Relaxed structures: P-4m2 Ga2AsP(100) [zincblende (110)] on P21/c Sr2B2O5(100)

3 cells of Ga2AsP(100) on 1 of Sr2B2O5(100), with [001] along [010]; the film is strained by +0.8% and −4.1% in the plane and +1.5% along its normal. The learned potential PET-MAD placed the film on the substrate, for up to three pairs of terminations. DFT then relaxed up to 6 Å on each side of the interface, with the rest of the substrate held and the rest of the film rigid, and the same atoms of each slab alone.

The interface (18 As, 24 B, 36 Ga, 60 O, 18 P and 24 Sr atoms), relaxed in r2SCAN+rVV10:
180
Lattice="5.3353 0 0 0 11.8243 0 0 0 60.48" pbc="T T F"
O 0.394 3.469 7.345
O 2.278 9.382 7.343
Sr 5.213 5.798 7.386
Sr 2.802 11.706 7.384
O 3.746 2.087 7.453
O 4.26 8.001 7.452
B 5.061 2.326 7.553
B 2.945 8.239 7.554
O 0.608 1.238 8.028
O 2.064 7.153 8.035
B 0.355 0.141 8.904
B 2.319 6.053 8.905
O 3.519 5.447 9.021
O 4.491 11.359 9.024
Sr 2.206 3.13 9.115
Sr 0.466 9.043 9.116
O 1.194 5.527 9.446
O 1.481 11.44 9.442
O 3.809 2.787 10.949
O 4.197 8.696 10.947
Sr 4.857 5.096 11.122
Sr 3.149 11.009 11.123
O 0.83 2.808 11.199
O 1.841 8.724 11.202
B 4.97 2.205 11.351
B 3.035 8.118 11.351
O 4.783 0.979 12.046
O 3.22 6.891 12.046
B 0.248 0.012 12.754
B 2.42 5.925 12.754
O 1.595 0.145 12.854
O 1.073 6.057 12.854
Sr 2.426 2.543 13.066
Sr 0.241 8.455 13.066
O 3.176 4.898 13.235
O 4.827 10.81 13.235
O 0.508 2.871 14.726
O 2.16 8.783 14.726
Sr 5.094 5.226 14.895
Sr 2.909 11.139 14.895
O 3.74 1.713 15.106
O 4.263 7.625 15.106
B 5.088 1.845 15.206
B 2.916 7.757 15.206
O 0.552 0.878 15.914
O 2.116 6.79 15.914
B 2.296 5.56 16.605
B 0.372 11.472 16.605
O 3.486 4.935 16.731
O 4.517 10.847 16.731
Sr 2.186 2.65 16.875
Sr 0.482 8.562 16.875
O 1.132 4.994 17.026
O 1.536 10.906 17.026
O 3.8 2.311 18.643
O 4.203 8.223 18.643
Sr 4.854 4.655 18.794
Sr 3.149 10.567 18.794
O 0.819 2.37 18.938
O 1.849 8.283 18.938
B 4.964 1.745 19.064
B 3.039 7.657 19.064
O 4.783 0.515 19.755
O 3.22 6.427 19.755
B 2.42 5.46 20.463
B 0.248 11.372 20.463
O 1.073 5.592 20.563
O 1.595 11.505 20.563
Sr 2.426 2.079 20.774
Sr 0.241 7.991 20.774
O 3.176 4.434 20.943
O 4.827 10.346 20.943
O 0.508 2.407 22.434
O 2.16 8.319 22.434
Sr 5.094 4.762 22.604
Sr 2.909 10.674 22.604
O 3.74 1.248 22.815
O 4.263 7.16 22.815
B 5.088 1.381 22.915
B 2.916 7.293 22.915
O 0.552 0.414 23.623
O 2.116 6.326 23.623
B 2.295 5.082 24.278
B 0.368 10.996 24.297
O 3.476 4.444 24.406
O 4.515 10.369 24.43
Sr 2.173 2.197 24.585
Sr 0.52 8.1 24.616
O 1.132 4.501 24.677
O 1.538 10.431 24.698
O 4.518 6.92 26.31
Sr 4.884 4.325 26.444
Sr 3.111 10.174 26.52
O 0.673 2.003 26.576
O 3.644 2.038 26.574
O 2.273 7.757 26.593
B 4.822 1.393 26.82
B 3.32 6.982 26.923
O 4.73 0.116 27.411
O 0.009 9.664 27.514
B 0.418 10.944 27.71
O 1.274 4.963 28.005
O 1.642 11.343 28.097
O 3.308 6.202 28.169
Sr 0.574 7.449 28.296
Sr 2.134 1.829 28.46
B 2.496 5.077 28.505
O 3.093 4.078 29.265
P 5.215 2.005 30.807
Ga 3.982 4.065 30.91
P 5.282 9.832 30.868
P 5.294 6.015 30.982
Ga 4.172 11.818 31.33
Ga 4.125 7.925 31.505
Ga 1.009 2.048 32.9
As 2.479 3.971 32.881
As 2.413 0.051 32.965
Ga 1.04 5.896 33.033
Ga 1.024 9.896 32.987
As 2.378 7.909 33.087
P 5.115 2.008 34.95
Ga 3.773 3.951 34.942
Ga 3.798 0.052 34.978
P 5.085 5.921 35.002
Ga 3.832 7.918 35.019
P 5.094 9.905 34.987
As 2.422 0.038 36.965
Ga 1.038 2.011 36.965
As 2.422 3.979 36.965
Ga 1.038 5.953 36.965
As 2.422 7.92 36.965
Ga 1.038 9.894 36.965
Ga 3.795 0.014 38.952
P 5.089 1.989 38.95
Ga 3.795 3.956 38.952
P 5.089 5.931 38.95
Ga 3.795 7.897 38.952
P 5.089 9.872 38.95
As 2.422 0.038 40.937
Ga 1.038 2.011 40.937
As 2.422 3.979 40.937
Ga 1.038 5.953 40.937
As 2.422 7.92 40.937
Ga 1.038 9.894 40.937
Ga 3.795 0.014 42.923
P 5.089 1.989 42.922
Ga 3.795 3.956 42.923
P 5.089 5.931 42.922
Ga 3.795 7.897 42.923
P 5.089 9.872 42.922
As 2.422 0.038 44.909
Ga 1.038 2.011 44.909
As 2.422 3.979 44.909
Ga 1.038 5.953 44.909
As 2.422 7.92 44.909
Ga 1.038 9.894 44.909
Ga 3.795 0.014 46.895
P 5.089 1.989 46.894
Ga 3.795 3.956 46.895
P 5.089 5.931 46.894
Ga 3.795 7.897 46.895
P 5.089 9.872 46.894
Ga 1.063 1.988 48.846
Ga 1.063 5.929 48.846
Ga 1.063 9.871 48.846
As 2.457 0.018 48.911
As 2.457 3.959 48.911
As 2.457 7.9 48.911
P 5.097 1.985 50.819
P 5.097 5.926 50.819
P 5.097 9.868 50.819
Ga 3.794 0.014 50.979
Ga 3.794 3.955 50.979
Ga 3.794 7.897 50.979
Ga 1.461 1.987 52.411
Ga 1.461 5.929 52.411
Ga 1.461 9.87 52.411
As 2.62 0.017 53.148
As 2.62 3.958 53.148
As 2.62 7.9 53.148

The strained slab of P-4m2 Ga2AsP(100) [zincblende (110)] alone (18 As, 36 Ga and 18 P atoms), relaxed in r2SCAN+rVV10:
72
Lattice="5.3353 0 0 0 11.8243 0 0 0 35.84" pbc="T T F"
P 5.286 1.994 6.751
P 5.286 5.936 6.751
P 5.286 9.877 6.751
Ga 4.167 0.024 7.293
Ga 4.167 3.965 7.293
Ga 4.167 7.906 7.293
As 2.414 0.024 8.927
Ga 1.014 1.995 8.871
As 2.415 3.966 8.927
Ga 1.014 5.936 8.871
As 2.414 7.907 8.927
Ga 1.014 9.878 8.871
Ga 3.804 0.023 10.922
P 5.103 1.994 10.902
Ga 3.804 3.964 10.923
P 5.103 5.935 10.902
Ga 3.804 7.906 10.923
P 5.103 9.877 10.902
As 2.42 0.026 12.897
Ga 1.036 2 12.897
As 2.42 3.967 12.897
Ga 1.036 5.941 12.897
As 2.42 7.909 12.897
Ga 1.036 9.882 12.897
Ga 3.793 0.003 14.883
P 5.088 1.978 14.882
Ga 3.793 3.944 14.883
P 5.088 5.919 14.882
Ga 3.793 7.886 14.883
P 5.088 9.861 14.882
As 2.42 0.026 16.869
Ga 1.036 2 16.868
As 2.42 3.967 16.869
Ga 1.036 5.941 16.868
As 2.42 7.909 16.869
Ga 1.036 9.882 16.868
Ga 3.793 0.003 18.855
P 5.088 1.978 18.854
Ga 3.793 3.944 18.855
P 5.088 5.919 18.854
Ga 3.793 7.886 18.855
P 5.088 9.861 18.854
As 2.42 0.026 20.84
Ga 1.036 2 20.84
As 2.42 3.967 20.84
Ga 1.036 5.941 20.84
As 2.42 7.909 20.84
Ga 1.036 9.882 20.84
Ga 3.793 0.003 22.827
P 5.088 1.978 22.825
Ga 3.793 3.944 22.827
P 5.088 5.919 22.825
Ga 3.793 7.886 22.827
P 5.088 9.861 22.825
As 2.456 0.006 24.843
Ga 1.062 1.976 24.778
As 2.456 3.947 24.843
Ga 1.062 5.918 24.778
As 2.456 7.889 24.843
Ga 1.062 9.859 24.778
P 5.096 1.973 26.75
P 5.096 5.915 26.75
P 5.096 9.856 26.75
Ga 3.793 0.003 26.911
Ga 3.793 3.944 26.911
Ga 3.793 7.885 26.911
Ga 1.46 1.976 28.343
Ga 1.46 5.917 28.343
Ga 1.46 9.858 28.343
As 2.619 0.006 29.079
As 2.619 3.947 29.079
As 2.619 7.888 29.079

The interface (18 As, 24 B, 36 Ga, 60 O, 18 P and 24 Sr atoms), relaxed in r2SCAN+rVV10:
180
Lattice="5.3353 0 0 0 11.8243 0 0 0 60.48" pbc="T T F"
O 0.394 3.469 7.338
O 2.278 9.382 7.336
O 3.746 2.087 7.446
Sr 5.213 5.798 7.379
O 4.26 8.001 7.445
Sr 2.802 11.706 7.377
B 5.061 2.326 7.546
B 2.945 8.239 7.547
O 0.608 1.238 8.021
O 2.064 7.153 8.028
B 0.355 0.141 8.897
B 2.319 6.053 8.898
O 3.519 5.447 9.014
O 4.491 11.359 9.017
Sr 2.206 3.13 9.108
Sr 0.466 9.043 9.108
O 1.194 5.527 9.439
O 1.481 11.44 9.435
O 3.809 2.787 10.942
O 4.197 8.696 10.94
Sr 4.857 5.096 11.115
Sr 3.149 11.009 11.116
O 0.83 2.808 11.192
O 1.841 8.724 11.195
B 4.97 2.205 11.344
B 3.035 8.118 11.344
O 4.783 0.979 12.039
O 3.22 6.891 12.039
B 0.248 0.012 12.747
B 2.42 5.925 12.747
O 1.595 0.145 12.847
O 1.073 6.057 12.847
Sr 2.426 2.543 13.058
Sr 0.241 8.455 13.058
O 3.176 4.898 13.228
O 4.827 10.81 13.228
O 0.508 2.871 14.719
O 2.16 8.783 14.719
Sr 5.094 5.226 14.888
Sr 2.909 11.139 14.888
O 3.74 1.713 15.099
O 4.263 7.625 15.099
B 5.088 1.845 15.199
B 2.916 7.757 15.199
O 0.552 0.878 15.907
O 2.116 6.79 15.907
B 2.296 5.56 16.598
B 0.372 11.472 16.598
O 3.486 4.935 16.724
O 4.517 10.847 16.724
Sr 2.186 2.65 16.868
Sr 0.482 8.562 16.868
O 1.132 4.994 17.019
O 1.536 10.906 17.019
O 3.8 2.311 18.636
O 4.203 8.223 18.636
Sr 4.854 4.655 18.787
Sr 3.149 10.567 18.787
O 0.819 2.37 18.931
O 1.849 8.283 18.931
B 4.964 1.745 19.057
B 3.039 7.657 19.057
O 4.783 0.515 19.748
O 3.22 6.427 19.748
B 2.42 5.46 20.456
B 0.248 11.372 20.456
O 1.073 5.592 20.556
O 1.595 11.505 20.556
Sr 2.426 2.079 20.767
Sr 0.241 7.991 20.767
O 3.176 4.434 20.936
O 4.827 10.346 20.936
O 0.508 2.407 22.427
O 2.16 8.319 22.427
Sr 5.094 4.762 22.596
Sr 2.909 10.674 22.596
O 3.74 1.248 22.808
O 4.263 7.16 22.808
B 5.088 1.381 22.908
B 2.916 7.293 22.908
O 0.552 0.414 23.616
O 2.116 6.326 23.616
B 2.296 5.081 24.266
B 0.364 10.995 24.289
O 3.476 4.441 24.39
O 4.511 10.369 24.424
Sr 2.175 2.199 24.587
Sr 0.513 8.097 24.608
O 1.134 4.502 24.668
O 1.534 10.426 24.689
O 4.476 6.942 26.284
Sr 4.883 4.35 26.432
Sr 3.094 10.153 26.518
O 0.681 2.025 26.586
O 3.652 2.088 26.588
O 2.232 7.726 26.638
B 4.825 1.423 26.815
B 3.287 6.943 26.922
O 4.713 0.13 27.363
O 0 9.683 27.496
B 0.402 10.967 27.677
O 1.214 5.007 28.033
O 3.329 6.102 28.124
O 1.625 11.368 28.065
Sr 0.494 7.466 28.285
Sr 2.158 1.834 28.467
B 2.43 5.078 28.559
O 2.921 4.12 29.434
As 5.166 2.039 30.819
As 5.233 9.886 30.881
As 5.265 6.049 31.006
Ga 3.838 4.101 31.075
Ga 4.069 0.044 31.553
Ga 4.054 7.967 31.702
Ga 1.058 2.085 32.963
P 2.43 4.013 33.032
P 2.37 0.09 33.136
Ga 1.097 5.95 33.101
Ga 1.08 9.93 33.052
P 2.353 7.955 33.237
As 5.086 2.053 35.047
Ga 3.671 0.097 35.125
Ga 3.645 3.995 35.074
As 5.054 5.965 35.099
As 5.066 9.949 35.085
Ga 3.702 7.963 35.163
P 2.382 0.073 37.086
Ga 1.087 2.04 37.088
P 2.382 4.014 37.086
Ga 1.087 5.981 37.088
P 2.382 7.956 37.086
Ga 1.087 9.922 37.088
Ga 3.665 0.095 39.073
As 5.049 2.063 39.073
Ga 3.665 4.036 39.073
As 5.049 6.004 39.073
Ga 3.665 7.978 39.073
As 5.049 9.946 39.073
P 2.382 0.073 41.058
Ga 1.087 2.04 41.06
P 2.382 4.014 41.058
Ga 1.087 5.981 41.06
P 2.382 7.956 41.058
Ga 1.087 9.922 41.06
Ga 3.665 0.095 43.045
As 5.049 2.063 43.045
Ga 3.665 4.036 43.045
As 5.049 6.004 43.045
Ga 3.665 7.978 43.045
As 5.049 9.946 43.045
P 2.382 0.073 45.03
Ga 1.087 2.04 45.031
P 2.382 4.014 45.03
Ga 1.087 5.981 45.031
P 2.382 7.956 45.03
Ga 1.087 9.922 45.031
Ga 3.665 0.095 47.017
As 5.049 2.063 47.017
Ga 3.665 4.036 47.017
As 5.049 6.004 47.017
Ga 3.665 7.978 47.017
As 5.049 9.946 47.017
P 2.398 0.083 49.007
Ga 1.098 2.054 48.989
P 2.398 4.025 49.007
Ga 1.098 5.995 48.989
P 2.398 7.966 49.007
Ga 1.098 9.937 48.989
Ga 3.655 0.079 51.039
As 5.046 2.051 50.981
Ga 3.655 4.021 51.039
As 5.046 5.992 50.981
Ga 3.655 7.962 51.039
As 5.046 9.934 50.981
Ga 1.456 2.053 52.617
Ga 1.456 5.995 52.617
Ga 1.456 9.936 52.617
P 2.576 0.082 53.153
P 2.576 4.023 53.153
P 2.576 7.965 53.153

The strained slab of P-4m2 Ga2AsP(100) [zincblende (110)] alone (18 As, 36 Ga and 18 P atoms), relaxed in r2SCAN+rVV10:
72
Lattice="5.3353 0 0 0 11.8243 0 0 0 35.84" pbc="T T F"
As 5.238 2.041 6.751
As 5.239 5.982 6.751
As 5.238 9.923 6.751
Ga 4.08 0.07 7.497
Ga 4.08 4.012 7.497
Ga 4.08 7.952 7.498
Ga 1.074 2.041 8.923
Ga 1.075 5.982 8.923
Ga 1.074 9.924 8.923
P 2.382 0.07 9.082
P 2.382 4.011 9.082
P 2.382 7.953 9.082
As 5.077 2.041 10.99
As 5.077 5.982 10.99
As 5.077 9.924 10.99
Ga 3.678 0.071 11.062
Ga 3.678 4.012 11.062
Ga 3.678 7.953 11.062
P 2.377 0.064 13.013
Ga 1.083 2.031 13.015
P 2.377 4.006 13.013
Ga 1.083 5.972 13.015
P 2.377 7.947 13.013
Ga 1.083 9.914 13.015
Ga 3.661 0.086 15
As 5.045 2.054 15
Ga 3.661 4.028 15
As 5.045 5.995 15
Ga 3.661 7.969 15
As 5.045 9.937 15
P 2.377 0.064 16.985
Ga 1.083 2.031 16.986
P 2.377 4.006 16.985
Ga 1.083 5.972 16.986
P 2.377 7.947 16.985
Ga 1.083 9.914 16.986
Ga 3.661 0.086 18.972
As 5.045 2.054 18.972
Ga 3.661 4.028 18.972
As 5.045 5.995 18.972
Ga 3.661 7.969 18.972
As 5.045 9.937 18.972
P 2.377 0.064 20.957
Ga 1.083 2.031 20.958
P 2.377 4.006 20.957
Ga 1.083 5.972 20.958
P 2.377 7.947 20.957
Ga 1.083 9.914 20.958
Ga 3.661 0.086 22.944
As 5.045 2.054 22.944
Ga 3.661 4.028 22.944
As 5.045 5.995 22.944
Ga 3.661 7.969 22.944
As 5.045 9.937 22.944
P 2.394 0.075 24.934
Ga 1.093 2.045 24.916
P 2.394 4.016 24.934
Ga 1.093 5.986 24.916
P 2.394 7.957 24.934
Ga 1.093 9.928 24.916
As 5.042 2.042 26.908
As 5.042 5.984 26.908
As 5.042 9.925 26.908
Ga 3.651 0.071 26.966
Ga 3.651 4.012 26.966
Ga 3.651 7.954 26.966
Ga 1.451 2.044 28.544
Ga 1.451 5.986 28.544
Ga 1.451 9.927 28.544
P 2.572 0.073 29.079
P 2.572 4.014 29.079
P 2.572 7.956 29.079
